Relaxed crystal structures

CdGa4Sb4Se (R3m), relaxed in r2SCAN:
{"group": "R3m", "cell": {"a": 4.332, "c": 53.257}, "sites": [["Cd", "3a", 0, 0, 0], ["Ga", "3a", 0, 0, 0.1981], ["Ga", "3a", 0, 0, 0.3986], ["Ga", "3a", 0, 0, 0.5979], ["Ga", "3a", 0, 0, 0.7982], ["Sb", "3a", 0, 0, 0.1481], ["Sb", "3a", 0, 0, 0.5479], ["Sb", "3a", 0, 0, 0.7481], ["Sb", "3a", 0, 0, 0.9478], ["Se", "3a", 0, 0, 0.3527]]}

AgGa3As2Se2 (P-4m2), relaxed in r2SCAN:
{"group": "P-4m2", "cell": {"a": 3.992, "c": 11.979}, "sites": [["Ag", "1a", 0, 0, 0], ["Ga", "1d", 0, 0, 0.5], ["Ga", "2f", 0.5, 0.5, 0.2637], ["As", "2g", 0, 0.5, 0.3815], ["Se", "2g", 0, 0.5, 0.855]]}

AgGa3As2Se2 (C2), relaxed in r2SCAN:
{"group": "C2", "cell": {"a": 12.897, "b": 5.757, "c": 5.77, "beta": 116.9}, "sites": [["Ag", "2a", 0, 0.025, 0], ["Ga", "2b", 0, 0.5113, 0.5], ["Ga", "4c", 0.2496, 0.5385, 0.2294], ["As", "4c", 0.1241, 0.2849, 0.8746], ["Se", "4c", 0.1313, 0.7657, 0.4]]}

AgGaTeSe (I212121), relaxed in r2SCAN:
{"group": "I2_12_12_1", "cell": {"a": 6.098, "b": 6.308, "c": 11.518}, "sites": [["Ag", "4c", 0, 0.25, 0.1104], ["Ga", "4c", 0, 0.25, 0.6186], ["Te", "4a", 0.736, 0, 0.25], ["Se", "4b", 0.25, 0.9619, 0]]}

AgGaTeSe (Cc), relaxed in r2SCAN:
{"group": "Cc", "cell": {"a": 8.749, "b": 8.754, "c": 7.35, "beta": 128.1}, "sites": [["Ag", "4a", 0.988, 0.8854, 0], ["Ga", "4a", 0.5109, 0.8653, 0.0013], ["Te", "4a", 0.8895, 0.3854, 0.2504], ["Se", "4a", 0.8649, 0.8594, 0.2513]]}

CdGa4Sb4Se (Cm), relaxed in r2SCAN:
{"group": "Cm", "cell": {"a": 14.365, "b": 4.33, "c": 10.626, "beta": 119.15}, "sites": [["Cd", "2a", 0.008, 0, 0.012], ["Ga", "2a", 0.2009, 0, 0.7968], ["Ga", "2a", 0.4076, 0, 0.598], ["Ga", "2a", 0.6071, 0, 0.4028], ["Ga", "2a", 0.8005, 0, 0.1998], ["Sb", "2a", 0.0034, 0, 0.7464], ["Sb", "2a", 0.2075, 0, 0.5498], ["Sb", "2a", 0.4034, 0, 0.3452], ["Sb", "2a", 0.7957, 0, 0.9495], ["Se", "2a", 0.617, 0, 0.174]]}
